Relaxed surfaces of Mg2Zn3 (R-3m)

Miller indices refer to the conventional cell with roughly a = 5.2 Å, c = 54.1 Å. A slab's termination, or an adsorbate's site, needn't be the most stable one. Unless it was free, the lattice is the bulk crystal's, which may come from another functional.

A (1 1 -2 15) slab (50 Mg and 75 Zn atoms), relaxed in r2SCAN with the first 50 atoms held:
125
Lattice="8.9086 0 0 -1.4848 22.2268 0 0 0 25.65" pbc="T T F"
Mg 1.485 2.337 10.755
Zn 4.479 16.05 11.022
Mg 0 7.387 11.184
Mg 2.97 7.401 11.193
Zn 5.915 20.965 11.355
Mg 1.485 12.451 11.622
Zn 5.952 3.708 11.727
Zn 3.718 10.342 11.69
Zn 8.173 10.33 11.708
Zn 7.424 12.832 11.893
Mg 0 17.336 11.934
Mg 5.939 8.547 12.006
Zn 2.215 15.293 12.088
Zn 6.669 15.318 12.053
Mg 4.454 13.261 12.197
Zn 2.97 17.764 12.237
Mg 2.97 0.039 12.278
Zn -0.73 20.209 12.421
Zn 3.724 20.234 12.387
Mg 1.485 4.753 12.468
Mg 5.939 18.191 12.541
Zn 0 0.468 12.582
Zn 1.472 9.592 12.747
Zn 3.706 2.958 12.785
Zn 8.16 2.971 12.767
Mg 5.939 0.85 12.853
Zn 0.024 14.562 13.119
Mg 4.454 5.9 13.281
Mg 7.424 5.913 13.291
Zn 1.46 19.478 13.453
Mg 5.939 10.963 13.72
Zn 1.497 2.22 13.825
Zn 3.718 8.842 13.805
Zn 8.173 8.855 13.787
Zn 2.97 11.345 13.99
Mg 4.454 15.848 14.032
Mg 1.485 7.059 14.104
Zn 2.215 13.83 14.151
Zn 6.669 13.806 14.185
Mg 0 11.774 14.295
Zn 7.424 16.276 14.335
Mg 5.939 20.778 14.375
Zn -0.73 18.746 14.485
Zn 3.724 18.722 14.519
Mg 5.939 3.266 14.566
Mg 1.485 16.703 14.638
Zn 2.97 21.207 14.68
Zn 5.926 8.104 14.845
Zn 3.706 1.483 14.865
Zn 8.16 1.47 14.883
Zn 7.415 1.775 7.432
Mg 0.092 20.427 7.871
Zn 5.189 1.074 8.119
Zn 2.131 18.535 8.063
Zn 3.039 20.77 8.082
Zn 0.73 1.03 8.156
Mg 2.927 3.07 8.187
Mg 1.538 7.526 8.233
Zn 0.014 3.52 8.355
Mg 5.899 21.337 8.351
Mg 5.979 3.905 8.529
Zn 3.794 6 8.58
Zn 8.159 6.09 8.64
Zn 1.457 12.652 8.818
Zn 0.003 17.623 8.989
Zn 2.948 0.319 9.141
Mg 4.361 9.009 9.051
Mg 7.509 8.981 9.057
Zn 1.526 5.167 9.611
Zn -0.74 11.94 9.55
Zn 3.704 11.905 9.612
Mg 5.907 13.877 9.585
Mg 4.474 18.761 9.742
Mg 1.476 10.039 9.802
Zn 3.02 14.34 9.753
Mg 0.031 14.826 9.941
Zn 2.244 16.798 9.868
Zn 6.752 16.775 9.957
Zn 7.325 19.282 9.976
Mg 7.405 1.563 10.278
Mg 5.951 6.29 10.281
Zn -0.716 21.757 10.295
Zn 5.939 11.046 10.406
Zn 3.702 21.765 10.372
Zn 4.454 1.989 10.482
Mg 1.489 19.745 10.548
Zn 3.733 4.52 10.704
Zn 8.158 4.492 10.717
Mg 0.018 21.61 14.874
Zn 4.515 13.03 15.334
Mg -0.005 4.39 15.398
Mg 2.971 4.377 15.4
Mg 1.493 9.44 15.697
Zn 5.902 17.975 15.651
Zn 3.743 7.252 15.79
Zn 8.147 7.313 15.861
Zn 5.954 0.742 16.175
Mg 5.952 5.489 16.255
Zn 7.309 9.838 16.267
Zn 6.774 12.352 16.3
Mg 0.031 14.343 16.266
Zn 2.263 12.37 16.423
Zn 3.012 14.869 16.39
Mg 4.49 10.372 16.506
Zn 3.621 17.244 16.608
Mg 1.445 19.191 16.576
Mg 5.903 15.256 16.687
Zn -0.705 17.109 16.661
Mg 1.498 1.751 16.777
Zn 1.485 6.608 16.9
Zn 7.431 19.595 16.873
Zn 6.714 22.072 16.921
Mg 4.482 20.116 16.991
Zn 2.242 22.091 17.016
Zn 0.018 11.503 17.251
Mg 4.386 2.811 17.529
Mg 7.526 2.774 17.518
Zn 0.048 21.352 17.709
Zn 3.776 5.736 17.942
Mg 5.912 7.852 17.945
Zn 8.098 5.795 17.956
Zn 3.091 8.28 18.134
Zn 2.131 10.522 18.17
Mg 1.471 4.293 18.338
Mg 0.088 8.637 18.327

A (11-29) slab (50 Mg and 75 Zn atoms), relaxed in r2SCAN with the first 48 atoms held:
125
Lattice="8.9086 0 0 -1.4848 19.7032 0 0 0 26.6594" pbc="T T F"
Mg 4.454 7.326 11.086
Mg 7.424 7.342 11.093
Zn 3.706 4.347 11.227
Zn 8.16 4.355 11.207
Mg 2.97 1.387 11.353
Zn 4.479 14.749 11.45
Zn 0 1.871 11.559
Mg 1.485 8.635 11.643
Mg 5.939 2.301 11.742
Zn -0.73 19.111 11.931
Zn 3.724 19.128 11.893
Zn 5.926 9.814 12.144
Mg 0 16.2 12.067
Zn 2.97 16.682 12.272
Zn 1.497 3.847 12.4
Mg 5.939 17.165 12.478
Zn 6.669 14.253 12.613
Zn 2.215 14.237 12.652
Mg 1.485 11.36 12.803
Mg 5.939 5.026 12.902
Zn 7.424 11.791 12.986
Zn 1.46 18.616 13.095
Mg 4.454 12.275 13.192
Zn 3.718 9.315 13.317
Zn 8.173 9.306 13.338
Mg 0 6.319 13.452
Mg 2.97 6.335 13.459
Zn 3.706 3.348 13.573
Zn 8.16 3.34 13.594
Mg 7.424 0.38 13.719
Zn 0.024 13.742 13.816
Zn 4.454 0.864 13.925
Mg 5.939 7.628 14.009
Mg 1.485 1.294 14.109
Zn -0.73 18.121 14.259
Zn 3.724 18.104 14.298
Mg 4.454 15.193 14.433
Zn 1.472 8.807 14.511
Zn 7.424 15.675 14.639
Zn 5.952 2.841 14.767
Mg 1.485 16.158 14.844
Zn 2.215 13.246 14.98
Zn 6.669 13.23 15.018
Mg 5.939 10.353 15.169
Mg 1.485 4.019 15.268
Zn 2.97 10.784 15.352
Zn 5.915 17.609 15.462
Mg 0 11.268 15.558
Zn 5.344 1.289 7.253
Mg 0.089 18.156 7.461
Zn 2.917 18.658 7.571
Zn 5.896 12.025 7.677
Mg 5.863 19.135 7.694
Zn 6.658 16.4 7.796
Zn 2.317 16.286 7.905
Mg 1.451 13.382 8.137
Mg 5.979 6.838 8.19
Zn 7.419 13.915 8.157
Zn 2.935 0.95 8.305
Mg 4.494 14.375 8.331
Zn 3.703 11.441 8.509
Zn -0.767 11.492 8.597
Mg 3.055 8.433 8.668
Mg -0.094 8.482 8.674
Mg 7.342 2.46 8.874
Zn 8.236 5.431 8.867
Zn 3.684 5.517 8.874
Zn 4.412 2.944 8.99
Zn 0.04 15.757 9.011
Mg 1.531 3.335 9.247
Mg 5.932 9.649 9.164
Zn 0.7 0.553 9.328
Zn 1.475 10.766 9.521
Zn 5.141 0.407 9.669
Mg 4.463 17.214 9.67
Zn 7.442 17.728 9.917
Zn 5.953 4.791 10.013
Zn 2.218 15.242 10.237
Mg 1.482 18.174 10.153
Zn 6.674 15.295 10.274
Mg 1.488 6.049 10.457
Mg 5.915 12.384 10.51
Zn 2.957 12.767 10.633
Zn 5.929 19.675 10.655
Mg -0.022 13.303 10.831
Zn 3.705 10.318 10.937
Zn -0.714 10.353 10.915
Zn 3.687 8.266 15.698
Zn 8.175 8.262 15.666
Mg 7.412 5.298 15.841
Mg 4.437 5.336 15.864
Zn 3.676 2.317 15.979
Zn 8.168 2.338 15.98
Mg 1.492 19.065 16.042
Zn 4.476 12.715 16.311
Zn -1.464 19.559 16.282
Mg 5.934 0.288 16.389
Mg 1.471 6.598 16.486
Zn 3.668 17.126 16.529
Zn 5.895 7.855 16.903
Zn -0.799 16.997 16.851
Mg 0.042 14.174 16.955
Zn 2.932 14.635 17.113
Mg 5.859 15.075 17.306
Zn 1.477 1.937 17.36
Zn 6.698 12.177 17.405
Zn 2.239 12.143 17.479
Mg 1.439 9.308 17.691
Mg 5.935 3.027 17.75
Zn 7.429 9.726 17.761
Mg 4.501 10.221 17.834
Zn 1.448 16.611 17.865
Zn 8.167 7.159 18.037
Zn 3.629 7.271 18.085
Zn 3.721 1.245 18.313
Mg -0.096 4.235 18.261
Mg 3.058 4.184 18.27
Zn 0.007 11.65 18.334
Zn 8.166 1.218 18.393
Mg 5.85 18.038 18.438
Mg 5.881 5.829 18.744
Zn 2.892 18.517 18.706
Mg 0.074 19.074 18.693
Zn 3.834 16.18 18.936
Zn 5.958 0.65 19.221

A (10-17) slab (30 Mg and 45 Zn atoms), relaxed in r2SCAN with the first 31 atoms held:
75
Lattice="5.1434 0 0 -2.5717 20.8977 0 0 0 27.0858" pbc="T T F"
Zn 0 3.662 11.443
Zn -1.307 17.235 11.378
Zn 1.307 17.235 11.378
Zn 1.307 1.448 11.843
Zn 3.836 1.448 11.843
Zn 0 15.02 11.778
Zn -1.297 12.784 12.197
Zn 1.297 12.784 12.197
Mg 0 8.115 12.314
Mg 0 19.704 12.515
Zn 2.572 6.997 12.94
Mg 2.572 10.072 12.903
Mg 2.572 3.945 12.993
Mg 2.572 15.352 13.299
Zn 2.572 18.324 13.279
Zn 0 0 13.543
Zn 0 2.574 13.807
Mg 0 5.545 13.787
Zn 0 13.901 14.146
Mg 0 16.953 14.093
Mg 0 10.825 14.183
Mg 2.572 1.193 14.57
Mg 2.572 12.783 14.772
Zn 1.275 8.114 14.889
Zn 3.869 8.114 14.889
Zn -1.265 19.45 15.243
Zn 1.265 19.45 15.243
Zn 2.572 5.878 15.308
Zn 2.572 17.235 15.642
Zn 1.265 3.663 15.707
Zn 3.879 3.663 15.707
Zn 1.322 3.511 7.349
Zn 3.824 3.512 7.35
Zn 2.575 1.335 7.536
Zn -1.333 20.086 7.947
Zn 1.333 20.085 7.949
Mg 2.574 5.968 8.388
Mg 2.572 17.545 8.686
Mg 0.001 1.619 9.047
Zn 0 4.822 9.027
Mg 0.002 7.623 9.116
Zn 0 16.006 9.29
Mg -0.001 13.211 9.507
Zn -0.002 18.572 9.571
Zn 2.57 0.303 9.964
Mg 2.573 3.33 9.998
Mg 2.573 8.621 10.221
Zn 2.576 11.773 10.153
Mg 2.572 14.775 10.21
Mg 0.001 10.566 10.699
Mg 2.572 19.869 10.713
Zn 3.843 5.867 11.047
Zn 1.301 5.863 11.05
Zn -1.271 15.031 16.039
Zn 1.271 15.035 16.036
Mg 0 1.028 16.373
Mg 2.57 10.332 16.387
Mg -0.001 6.123 16.876
Zn -0.004 9.125 16.933
Mg -0.001 12.277 16.865
Mg -0.001 17.567 17.088
Zn 0.001 20.595 17.121
Zn 2.573 2.326 17.515
Mg 2.573 7.687 17.579
Zn 2.571 4.892 17.796
Mg 2.57 13.275 17.97
Mg 2.571 19.279 18.038
Zn 2.571 16.076 18.059
Mg 0 3.352 18.399
Mg -0.002 14.929 18.697
Zn 1.239 0.813 19.136
Zn 3.904 0.811 19.139
Zn -0.003 19.562 19.55
Zn -1.252 17.385 19.736
Zn 1.25 17.386 19.737

A (0 1 -1 17) slab (40 Mg and 60 Zn atoms), relaxed in r2SCAN:
100
Lattice="5.1434 0 0 2.5717 31.0773 0 0 0 25.5189" pbc="T T F"
Zn 2.571 30.551 7.388
Mg 2.572 3.48 7.7
Zn 1.295 6.16 7.765
Zn 3.851 6.16 7.764
Zn 5.147 1.816 7.94
Mg 5.145 8.76 7.911
Mg 2.572 0.28 8.292
Zn 3.833 28.64 8.374
Zn 6.453 28.639 8.373
Mg 5.143 24.163 8.469
Mg 2.57 25.976 8.493
Zn 5.144 4.245 8.765
Mg 5.149 20.679 8.791
Zn 2.573 7.953 8.943
Zn 5.145 11.578 8.994
Mg 2.573 15.474 9.284
Zn 3.847 18.266 9.3
Zn 6.445 18.266 9.3
Mg 2.57 22.924 9.272
Zn 5.143 26.782 9.542
Zn 5.147 13.927 9.631
Mg 2.573 12.44 10.029
Zn 1.298 2.441 10.167
Zn 3.848 2.439 10.166
Zn 1.282 9.778 10.208
Zn 3.863 9.778 10.206
Mg 2.572 30.806 10.223
Mg 2.572 5.174 10.265
Mg 5.144 6.987 10.322
Zn 5.145 16.379 10.495
Zn 5.142 29.247 10.562
Mg 2.572 20.417 10.924
Zn 3.878 25.025 10.984
Zn 6.407 25.023 10.983
Mg 2.571 27.764 10.969
Mg 5.143 22.395 11.171
Zn 2.572 0.647 11.398
Zn 5.144 4.267 11.482
Zn 2.572 7.918 11.572
Mg 2.573 17.151 11.638
Mg 5.144 11.854 11.902
Zn 1.296 14.595 11.911
Zn 3.85 14.593 11.908
Mg 5.144 19.209 11.888
Zn 2.57 23.154 12.251
Zn 2.573 10.372 12.386
Mg 5.144 1.564 12.743
Mg 5.142 27.145 12.678
Zn 3.837 29.892 12.723
Zn 6.448 29.89 12.722
Mg 2.571 3.359 12.775
Zn 1.307 6.109 12.796
Zn 3.838 6.11 12.797
Mg 5.145 8.856 12.841
Zn 2.57 25.628 13.133
Zn 2.573 12.846 13.268
Mg 5.143 16.791 13.631
Zn 3.847 21.405 13.608
Zn 6.437 21.408 13.611
Mg 5.143 24.146 13.617
Mg 2.57 18.85 13.881
Zn 2.571 28.082 13.947
Zn 2.571 0.656 14.036
Zn 5.143 4.276 14.121
Mg 5.144 13.605 14.348
Zn 1.265 10.975 14.535
Zn 3.88 10.977 14.536
Mg 2.573 8.236 14.55
Mg 2.571 15.583 14.595
Zn 5.144 6.754 14.957
Zn 5.141 19.621 15.024
Mg 5.143 29.013 15.197
Mg 2.572 5.195 15.296
Zn 3.861 26.222 15.311
Zn 6.424 26.223 15.313
Mg 2.571 30.826 15.254
Zn 1.274 2.482 15.352
Zn 3.867 2.484 15.353
Mg 2.57 23.561 15.49
Zn 5.14 22.074 15.888
Zn 5.144 9.218 15.977
Mg 2.574 13.076 16.247
Zn 3.841 17.734 16.219
Zn 6.44 17.734 16.219
Mg 2.57 20.526 16.235
Zn 5.141 24.422 16.525
Zn 2.571 28.047 16.576
Mg 5.137 15.321 16.728
Zn 2.571 0.678 16.754
Mg 2.574 10.024 17.026
Zn 1.31 7.36 17.145
Zn 3.834 7.361 17.145
Mg 5.144 11.838 17.05
Mg 5.143 4.643 17.227
Zn 2.568 3.107 17.579
Mg 5.142 27.24 17.608
Mg 5.143 1.443 17.819
Zn 3.849 29.84 17.754
Zn 6.436 29.841 17.754
Zn 2.572 5.45 18.131

A (1 0 -1 13) slab (40 Mg and 60 Zn atoms), relaxed in r2SCAN:
100
Lattice="5.1434 0 0 -2.5717 26.4812 0 0 0 26.823" pbc="T T F"
Mg 2.571 0.814 7.359
Mg -0.001 2.631 7.556
Zn 1.291 5.297 7.866
Zn 3.853 5.297 7.866
Zn -1.252 19.554 7.983
Zn 1.251 19.555 7.984
Zn 2.569 26.254 8.147
Mg 2.573 7.925 8.183
Mg -0.001 22.18 8.341
Mg 0.001 9.719 8.395
Zn 2.572 3.316 8.732
Zn 2.57 13.762 8.66
Zn 2.567 23.834 8.809
Zn 0.001 17.584 8.917
Mg -0.001 13.101 8.963
Zn 0.001 7.013 9.179
Mg 2.571 11 9.173
Zn 2.569 21.292 9.234
Mg -0.002 25.129 9.452
Zn 1.253 1.357 9.873
Zn 3.89 1.356 9.874
Zn -1.287 15.529 9.91
Zn 1.286 15.53 9.907
Mg 2.571 18.275 10.152
Mg 0 4.098 10.259
Mg 2.573 5.909 10.486
Mg 0 20.119 10.645
Zn 1.301 8.619 10.771
Zn 3.845 8.619 10.773
Zn -1.276 22.848 10.915
Zn 1.272 22.847 10.917
Mg 0.001 11.171 11.265
Mg 2.571 25.536 11.257
Zn 2.572 3.058 11.367
Mg 2.572 13.133 11.416
Zn -0.001 17.202 11.489
Zn 0.004 6.625 11.83
Zn 2.571 0.509 11.907
Zn 2.57 20.837 11.923
Zn 2.572 10.255 12.235
Mg 0 14.281 12.374
Mg 2.57 16.352 12.389
Zn -0.002 24.44 12.393
Mg 0 1.938 12.524
Zn 1.311 4.653 12.881
Zn 3.834 4.654 12.879
Zn -1.277 18.834 13.027
Zn 1.274 18.836 13.027
Mg 2.572 7.363 13.247
Mg -0.002 21.602 13.33
Mg 0.002 9.142 13.493
Mg 2.571 23.38 13.576
Zn 1.277 11.91 13.796
Zn 3.869 11.908 13.796
Zn -1.311 26.09 13.942
Zn 1.309 26.09 13.944
Mg 2.572 2.325 14.299
Zn 0.002 6.304 14.43
Mg 2.573 14.392 14.434
Mg 0 16.463 14.449
Zn 2.571 20.488 14.588
Zn 0.001 3.754 14.916
Zn 2.574 9.907 14.9
Zn -0.004 24.119 14.993
Zn 0.001 13.541 15.334
Mg 2.571 17.61 15.407
Zn 0 1.204 15.456
Mg 2.572 5.208 15.566
Mg -0.001 19.572 15.558
Zn 1.276 7.895 15.908
Zn 3.871 7.896 15.906
Zn 1.298 22.125 16.05
Zn -1.301 22.125 16.052
Mg 0 10.624 16.178
Mg 2.57 24.834 16.337
Mg 2.571 0.164 16.564
Mg 2.572 12.469 16.671
Zn 1.319 2.905 16.95
Zn 3.825 2.906 16.949
Zn -1.286 15.213 16.916
Zn 1.287 15.214 16.913
Mg 0.002 5.615 17.371
Zn 2.574 9.452 17.589
Zn -0.001 23.731 17.644
Mg 2.572 19.744 17.65
Zn -0.001 13.16 17.906
Mg 0.001 17.643 17.86
Zn 2.576 6.909 18.014
Zn 0 0.946 18.091
Zn 2.573 16.982 18.163
Mg -0.001 21.025 18.428
Mg 0.001 8.563 18.482
Mg 2.571 22.818 18.64
Zn 2.574 4.489 18.676
Zn 1.252 11.189 18.84
Zn 3.892 11.189 18.839
Zn -1.291 25.447 18.957
Zn 1.291 25.446 18.957
Mg 2.572 1.631 19.267
Mg 0.001 3.448 19.464

A (0 1 -1 20) slab (50 Mg and 75 Zn atoms), relaxed in r2SCAN with the first 40 atoms held:
125
Lattice="5.1434 0 0 0 34.7922 0 0 0 25.9542" pbc="T T F"
Zn 1.307 2.892 10.896
Zn 3.836 2.892 10.896
Mg 2.572 24.631 10.909
Mg 0 16.019 11.05
Mg 0 5.613 11.102
Zn 0 28.535 11.558
Zn 2.572 9.552 11.831
Zn 2.572 19.943 11.802
Zn 2.572 32.144 11.817
Zn 0 0.96 12.075
Mg 0 23.882 12.531
Mg 0 13.476 12.583
Mg 2.572 4.864 12.724
Zn 1.307 26.603 12.737
Zn 3.836 26.603 12.737
Mg 0 10.209 12.931
Zn 2.572 22.34 12.856
Mg 2.572 29.336 12.917
Zn 1.275 7.635 13.001
Zn 3.869 7.635 13.001
Mg 2.572 15.484 13.023
Zn 1.297 18.058 12.953
Zn 3.847 18.058 12.953
Mg 0 31.15 13.038
Zn 0 3.353 13.099
Mg 0 20.829 13.23
Zn 1.265 33.883 13.217
Zn 3.879 33.883 13.217
Mg 2.572 1.812 13.423
Mg 2.572 12.217 13.371
Zn 2.572 24.733 13.879
Zn 0 16.141 14.123
Zn 0 28.342 14.138
Zn 0 5.751 14.152
Zn 2.572 31.951 14.396
Mg 2.572 9.674 14.904
Mg 2.572 20.08 14.852
Mg 0 1.062 15.045
Zn 1.265 22.801 15.058
Zn 3.879 22.801 15.058
Zn 2.572 4.595 7.407
Zn 2.572 27.6 7.449
Zn 0 8.633 7.642
Mg 0 31.538 8.004
Mg 2.572 12.504 8.108
Mg 0 17.738 8.139
Mg 0 21.224 8.07
Mg 2.572 1.995 8.195
Zn 2.572 29.891 8.156
Zn 1.27 34.181 8.187
Zn 3.873 34.181 8.187
Zn 0 10.954 8.313
Mg 2.572 23.017 8.258
Zn 1.305 25.648 8.331
Zn 3.838 25.648 8.331
Mg 0 3.946 8.376
Zn 1.285 6.63 8.425
Zn 3.858 6.63 8.425
Zn 1.3 15.293 8.397
Zn 3.843 15.293 8.397
Mg 0 28.349 8.414
Mg 2.572 9.378 8.615
Mg 2.572 19.937 8.786
Zn 2.572 32.256 9.135
Zn 0 1.202 9.392
Zn 0 13.3 9.372
Zn 0 23.731 9.379
Zn 2.572 4.852 9.939
Mg 2.572 17.301 10.213
Mg 2.572 27.681 10.302
Mg 0 8.664 10.435
Zn 1.274 30.376 10.404
Zn 3.87 30.376 10.404
Zn 1.294 11.413 10.632
Zn 3.849 11.413 10.632
Mg 2.572 13.982 10.611
Mg 0 19.253 10.64
Zn 0 26.113 10.555
Mg 0 33.124 10.637
Mg 2.572 0.173 10.732
Zn 2.572 7.219 10.74
Zn 1.267 21.884 10.662
Zn 3.877 21.884 10.662
Zn 0 18.567 15.178
Mg 0 25.539 15.188
Zn 1.308 3.811 15.285
Zn 3.835 3.811 15.285
Mg 2.572 6.442 15.304
Mg 0 11.719 15.34
Zn 1.278 14.287 15.329
Zn 3.865 14.287 15.329
Mg 2.572 27.371 15.318
Zn 2.572 34.364 15.404
Mg 2.572 17.025 15.494
Zn 1.298 30.106 15.556
Zn 3.845 30.106 15.556
Mg 0 8.397 15.733
Mg 0 32.8 15.658
Zn 0 20.978 16.407
Zn 2.572 1.957 16.579
Zn 2.572 12.394 16.576
Zn 2.572 24.451 16.602
Zn 0 28.214 16.826
Mg 0 5.765 17.153
Mg 0 16.325 17.347
Zn 1.302 19.031 17.416
Zn 3.842 19.031 17.416
Mg 2.572 21.669 17.445
Zn 1.271 10.392 17.546
Zn 3.872 10.392 17.546
Mg 2.572 32.128 17.545
Zn 1.264 0.037 17.623
Zn 3.879 0.037 17.623
Mg 0 23.66 17.579
Mg 0 2.674 17.675
Zn 2.572 14.735 17.662
Mg 2.572 7.948 17.82
Mg 0 13.195 17.837
Zn 1.298 26.282 17.762
Zn 3.845 26.282 17.762
Zn 0 30.584 17.81
Mg 2.572 4.483 17.86
Mg 2.572 28.939 17.957
Zn 2.572 17.066 18.304
Zn 0 32.877 18.514

A (1 1 -2 15) slab (50 Mg and 75 Zn atoms), relaxed in r2SCAN:
125
Lattice="8.9086 0 0 -1.4848 22.2268 0 0 0 24.7986" pbc="T T F"
Mg 1.319 15.35 7.205
Zn 2.216 17.989 7.565
Mg -0.05 19.901 7.591
Zn 5.904 6.093 7.665
Mg 4.343 16.047 7.733
Zn 6.586 18.067 7.736
Zn 5.916 20.414 7.747
Zn 6.631 0.631 7.929
Zn 2.291 0.527 8.019
Mg 0.03 2.497 7.982
Mg 2.985 20.776 7.981
Zn 4.445 11.236 8.096
Zn 2.903 2.896 8.252
Zn 3.668 5.425 8.304
Mg 0.101 11.907 8.297
Mg 5.912 3.375 8.427
Zn 8.136 5.388 8.41
Mg 1.419 7.402 8.448
Zn 7.407 7.833 8.645
Mg 4.499 8.251 8.747
Zn -0.093 17.208 8.651
Zn 2.305 10.245 8.816
Zn 6.66 10.361 8.814
Mg 2.9 13.372 8.993
Mg 5.997 13.36 8.997
Zn -1.449 22.038 9.043
Zn 1.437 4.697 9.378
Zn 6.62 16.27 9.481
Mg 4.393 18.437 9.575
Zn 2.177 16.347 9.73
Zn 0.032 9.56 9.781
Mg -0.029 14.444 9.813
Mg 4.471 1.043 9.948
Zn 1.473 18.802 9.931
Zn 5.181 21.249 10.112
Zn 0.712 21.267 10.103
Zn 7.397 1.457 10.314
Mg 7.408 19.232 10.265
Zn 3.712 3.878 10.512
Zn 8.198 3.909 10.534
Mg 5.917 5.912 10.541
Zn 4.415 15.51 10.614
Mg 1.478 1.857 10.658
Zn 3.007 6.34 10.748
Mg 4.469 10.468 10.735
Mg -0.01 6.698 11.048
Zn 2.217 8.817 10.986
Zn 6.713 8.809 11.022
Zn 2.982 20.478 11.125
Mg 1.53 11.764 11.262
Mg 7.392 11.788 11.26
Zn 5.922 3.151 11.586
Zn 6.66 14.728 11.639
Zn 2.236 14.735 11.691
Mg -0.016 16.843 11.655
Zn 5.908 17.234 11.896
Mg 4.443 12.973 12.019
Zn 4.489 8.062 12.11
Mg 7.424 21.718 12.117
Zn 0.737 19.68 12.249
Zn 5.175 19.712 12.152
Mg 2.958 17.672 12.293
Zn 1.485 22.138 12.399
Zn 3.717 2.368 12.549
Mg 1.496 4.376 12.506
Zn 8.188 2.336 12.647
Mg 5.938 0.331 12.682
Zn -0.035 13.986 12.688
Mg 0.011 9.076 12.78
Zn 7.455 4.814 12.902
Mg 4.471 5.205 13.143
Zn 2.219 7.313 13.107
Zn 6.703 7.32 13.16
Zn 7.441 18.897 13.213
Mg 2.925 10.285 13.537
Mg 5.971 10.26 13.538
Zn 1.473 1.57 13.674
Zn 2.237 13.231 13.813
Zn 6.65 13.239 13.777
Mg 4.465 15.35 13.751
Mg -0.015 11.58 14.064
Zn 1.447 15.709 14.05
Mg 2.977 20.191 14.141
Zn 0.04 6.538 14.184
Mg 7.446 16.137 14.258
Zn 5.164 18.139 14.265
Zn 0.742 18.171 14.286
Mg 5.955 2.816 14.534
Zn 5.966 20.591 14.484
Zn 3.742 0.781 14.695
Zn 8.182 0.8 14.687
Zn 2.981 3.246 14.868
Mg -0.017 21.005 14.85
Mg 4.483 7.604 14.986
Zn 4.423 12.488 15.017
Zn 2.278 5.702 15.068
Mg 0.061 3.612 15.223
Zn 6.743 5.778 15.318
Zn 3.017 17.352 15.421
Zn 5.903 0.01 15.755
Mg 1.555 8.676 15.806
Mg 7.366 8.688 15.802
Zn 6.703 11.687 15.985
Zn 2.149 11.803 15.982
Zn 4.547 4.841 16.147
Mg -0.045 13.797 16.052
Zn 5.956 14.216 16.154
Mg 3.035 14.646 16.35
Zn 5.227 16.661 16.389
Mg 7.45 18.673 16.372
Mg 4.354 10.141 16.502
Zn 0.786 16.623 16.494
Zn 1.551 19.152 16.546
Zn 0.01 10.812 16.703
Mg 1.47 1.273 16.817
Mg 4.425 19.552 16.817
Zn 2.163 21.522 16.78
Zn 6.732 21.418 16.87
Zn 7.447 1.634 17.051
Zn 6.777 3.981 17.063
Mg 0.112 6.001 17.065
Zn 7.459 15.955 17.134
Mg 4.505 2.147 17.208
Zn 2.239 4.06 17.233
Mg 3.135 6.698 17.594
